Relaxed structures: amorphous Ti88Al12 oxide

A learned potential made each cell by melting and quenching, and DFT then relaxed it at 0 K.

A cell of the glass, with its volume free (Al4O66Ti30), relaxed in r2SCAN+rVV10:
100
Lattice="10.3523 0 0 0 10.3523 0 0 0 10.3523" pbc="T T T"
O 1.662 6.252 0.087
Ti 6.346 0.162 0.3
Ti 0.518 2.868 0.398
Ti 3.562 1.837 0.466
Ti 3.903 6.927 0.456
O 0.166 9.542 0.511
O 8.109 9.725 0.683
O 3.891 5.123 0.797
O 9.684 7.065 0.89
O 3.37 0.137 1.01
O 2.277 3.41 1.017
O 6.879 5.967 1.238
O 9.755 1.748 1.379
O 2.499 8.083 1.361
O 0.082 4.733 1.58
Ti 8.389 4.636 1.791
O 4.921 7.571 1.815
Ti 9.312 8.69 1.761
O 7.009 3.43 1.895
Ti 0.941 6.405 1.941
O 5.645 10.263 1.981
O 4.347 2.475 2.137
Ti 3.789 9.278 2.295
Ti 3.448 4.107 2.549
O 2.415 5.748 2.849
Ti 6.554 6.948 2.836
O 7.544 8.411 2.811
O 0.393 7.92 2.993
Ti 9.355 1.567 3.137
O 9.617 10.034 3.106
O 7.522 1.321 3.155
Ti 6.025 2.8 3.251
O 9.205 3.451 3.286
O 8.12 5.778 3.256
O 2.553 9.75 3.542
O 4.959 4.417 3.578
Ti 6.539 10.121 3.726
O 5.052 8.938 3.883
O 2.271 3.616 3.991
Ti 0.846 9.538 4.119
O 0.569 1.327 4.318
O 5.434 1.241 4.529
O 0.295 5.687 4.542
O 5.801 6.665 4.625
Ti 9.11 4.674 4.69
O 6.946 3.551 4.779
Ti 2.043 5.44 4.799
O 2.838 7.132 4.932
O 7.622 9.899 5.163
Ti 4.392 7.886 5.334
Ti 1.371 2.548 5.473
Ti 6.119 4.987 5.524
O 7.961 5.665 5.718
O 9.906 3.399 5.819
O 0.823 9.278 5.853
O 3.135 2.067 6.03
O 4.363 5.061 6.223
O 4.427 9.645 6.159
Ti 4.782 1.109 6.257
O 1.888 4.329 6.332
O 9.051 8.117 6.685
Ti 7.622 9.636 6.937
O 5.206 2.814 7.178
O 4.183 7.547 7.163
O 6.63 8.2 7.213
O 0.954 2.003 7.271
Ti 3.479 3.663 7.257
Ti 8.038 6.743 7.274
O 6.347 0.632 7.38
O 6.398 5.593 7.479
Al 0.106 8.944 7.467
O 8.068 2.987 7.713
Ti 9.824 3.395 7.765
O 9.544 5.323 7.788
Al 4.721 6.069 7.87
O 3.649 0.438 8.16
Ti 4.517 9.181 8.155
O 9.094 10.063 8.18
Al 2.021 1.145 8.446
O 3.328 5.215 8.463
O 1.286 9.838 8.53
Ti 6.54 2.437 8.577
O 0.401 7.582 8.704
O 3.085 2.872 8.924
O 8.161 6.834 9.128
O 9.853 2.156 9.302
O 0.77 4.228 9.32
O 3.293 8.297 9.38
O 6.155 3.951 9.483
O 5.277 6.647 9.516
O 5.734 9.311 9.531
Ti 10.014 5.923 9.555
O 7.595 1.328 9.769
Ti 6.86 5.592 9.777
Ti 9.28 0.445 9.882
Al 2.541 4.566 9.897
Ti 1.518 8.509 9.912
O 5.21 1.603 10.038
O 1.661 1.458 10.193
O 8.615 4.676 10.252

A cell of the glass, with its volume free (Al4O66Ti30), relaxed in r2SCAN+rVV10:
100
Lattice="10.4036 0 0 0 10.4036 0 0 0 10.4036" pbc="T T T"
Ti 2.479 2.909 0.001
O 6.424 3.833 0.018
Ti 4.168 0.381 0.06
O 0.657 9.19 0.113
Al 7.12 9.801 0.281
O 3.537 4.308 0.39
Ti 9.807 5.571 0.397
O 5.62 8.542 0.444
O 2.885 7.212 0.468
O 8.528 8.769 0.74
O 7.907 6.298 0.815
O 1.098 4.812 0.935
Ti 6.306 5.486 0.973
Ti 7.663 2.765 1.094
O 9.273 3.848 1.129
Al 1.902 8.534 1.114
O 3.657 1.791 1.22
O 1.223 2.241 1.199
Al 2.724 5.627 1.196
O 3.033 9.853 1.336
O 7.699 0.819 1.376
O 10.091 6.724 1.828
O 4.953 6.319 2.022
Al 8.506 7.569 2.034
O 5.352 10.29 2.086
O 6.193 2.379 2.315
Ti 0.352 3.461 2.292
Ti 5.208 8.432 2.32
O 7.116 4.475 2.378
O 0.714 0.261 2.53
Ti 2.424 0.963 2.474
O 6.906 8.094 2.827
O 1.534 8.194 2.827
O 2.444 5.715 2.967
Ti 6.644 0.73 3.057
O 9.384 2.467 3.084
O 1.843 2.629 3.545
O 4.367 3.953 3.536
Ti 0.68 6.603 3.563
O 8.332 10.358 3.691
Ti 9.959 0.788 3.777
Ti 6.194 3.673 3.765
Ti 4.186 6.086 3.819
O 9.095 7.676 3.802
O 4.04 7.904 3.771
O 0.117 4.685 3.904
O 3.027 0.123 3.984
O 5.92 5.597 4.472
Ti 2.045 8.984 4.544
O 6.248 1.887 4.624
Ti 7.861 8.715 4.629
O 5.967 9.842 4.555
Ti 2.94 3.525 4.725
O 7.701 3.946 5.045
O 0.535 9.997 5.028
O 1.144 7.292 5.063
Ti 9.501 3.668 5.187
O 9.927 1.841 5.39
O 3.358 5.423 5.419
Ti 5.323 0.68 5.734
O 3.996 2.357 5.652
Ti 7.151 5.743 5.863
O 6.918 7.66 5.862
O 8.968 5.909 6.012
O 8.665 9.48 6.168
O 2.752 8.778 6.275
O 1.978 3.557 6.351
Ti 10.132 0.212 6.707
O 6.56 0.229 7.018
O 9.78 3.85 7.001
O 3.934 0.501 7.079
O 1.529 1.016 7.164
Ti 2.714 5.351 7.151
Ti 2.978 2.193 7.316
O 6.403 5.222 7.398
O 1.041 5.909 7.445
Ti 7.318 8.699 7.523
O 9.063 1.401 7.704
Ti 2.457 9.772 7.679
Ti 9.694 5.913 7.754
O 0.403 9.386 7.941
O 6.182 2.683 8.047
O 3.766 3.96 8.078
O 3.533 6.671 8.082
O 8.568 7.5 8.079
O 5.736 8.245 8.225
Ti 7.203 1.277 8.479
Ti 9.746 2.978 8.633
Ti 5.524 4.303 8.705
O 7.996 9.805 9.034
O 1.081 3.02 9.06
O 9.132 4.739 9.135
O 3.288 1.6 9.244
O 3.433 9.338 9.23
Ti 4.466 7.6 9.34
Ti 9.72 8.668 9.543
O 10.323 6.866 9.57
O 8.304 2.25 9.772
O 5.408 5.964 9.759
O 5.939 0.603 9.866

A cell of the glass, with its volume free (Al4O66Ti30), relaxed in r2SCAN+rVV10:
100
Lattice="10.3962 0 0 0 10.3962 0 0 0 10.3962" pbc="T T T"
O 6.763 3.28 0.009
O 5.527 5.622 0.034
O 0.529 7.2 0.023
O 1.46 2.875 0.055
Ti 9.889 8.568 0.488
O 3.944 3.215 0.607
Al 6.86 6.771 0.667
O 3.151 7.778 0.755
Ti 5.497 4.123 1.041
O 2.882 0.578 1.153
O 7.64 1.154 1.215
O 9.173 3.895 1.222
O 8.13 8.111 1.24
Ti 4.337 9.077 1.548
Ti 2.743 6.069 1.576
Ti 0.505 3.222 1.73
O 5.688 7.794 1.742
O 0.119 1.406 1.778
O 1.255 4.994 1.876
Ti 3.533 1.996 2.182
O 6.839 5.339 2.162
O 0.223 8.993 2.171
O 4.229 5.358 2.308
O 5.446 2.588 2.507
O 5.72 10.207 2.47
Ti 7.112 8.903 2.623
O 2.176 2.851 2.744
Ti 6.862 1.391 2.842
Ti 8.441 4.532 2.932
O 3.299 9.07 3.095
O 8.277 10.201 3.134
Ti 10.151 0.392 3.228
O 1.926 6.822 3.192
O 7.802 2.977 3.504
O 10.218 3.795 3.473
O 9.425 6.161 3.578
Ti 1.386 8.538 3.647
Ti 0.692 5.405 3.746
Ti 5.516 5.668 3.795
O 1.408 0.025 3.976
O 3.86 1.39 4.1
O 7.14 7.91 4.153
O 9.608 1.435 4.575
O 4.781 4.215 4.579
O 7.27 5.346 4.68
O 10.192 8.364 4.712
O 6.598 1.283 4.766
O 4.867 6.958 4.781
Ti 3.364 10.104 4.783
Ti 5.124 2.522 5.014
Ti 8.763 7.428 5.11
O 4.996 9.548 5.185
O 2.318 8.451 5.406
O 1.084 5.268 5.533
Ti 8.259 2.095 5.551
Ti 5.88 8.123 5.877
O 1.15 2.61 6.006
O 6.581 3.256 6.239
O 9.082 3.69 6.284
O 7.705 8.507 6.43
Ti 7.614 5.058 6.485
O 9.041 6.285 6.518
O 2.768 0.195 6.577
O 4.256 2.382 6.665
Ti 0.519 4.138 6.806
O 6.252 6.387 6.942
O 8.509 1.044 6.961
Ti 1.713 8.919 7.077
Ti 2.337 1.994 7.191
O 0.094 9.617 7.168
O 5.547 9.156 7.621
Ti 5.649 3.066 7.893
O 1.296 7.19 7.934
O 2.044 3.748 7.978
Ti 9.665 0.468 8.254
O 0.842 1.41 8.342
O 7.073 4.527 8.311
Ti 7.422 8.601 8.335
O 4.063 6.854 8.36
O 4.506 4.24 8.588
O 10.004 4.88 8.599
Al 5.595 5.95 8.618
O 5.825 1.423 8.682
O 2.771 9.169 8.707
Ti 4.43 10.252 8.665
Al 10.208 6.642 8.805
O 9.084 7.973 8.906
O 3.167 1.423 9.009
O 7.947 10.177 9.173
O 8.869 2.237 9.292
Ti 2.695 7.247 9.289
O 6.528 7.452 9.377
Al 2.913 3.819 9.569
Ti 8.549 4.252 9.728
Ti 7.378 1.459 9.903
O 0.174 10.126 10.039
Ti 1.633 1.042 10.151
O 2.61 5.495 10.155
O 8.252 5.836 10.343
O 4.927 9.785 10.262
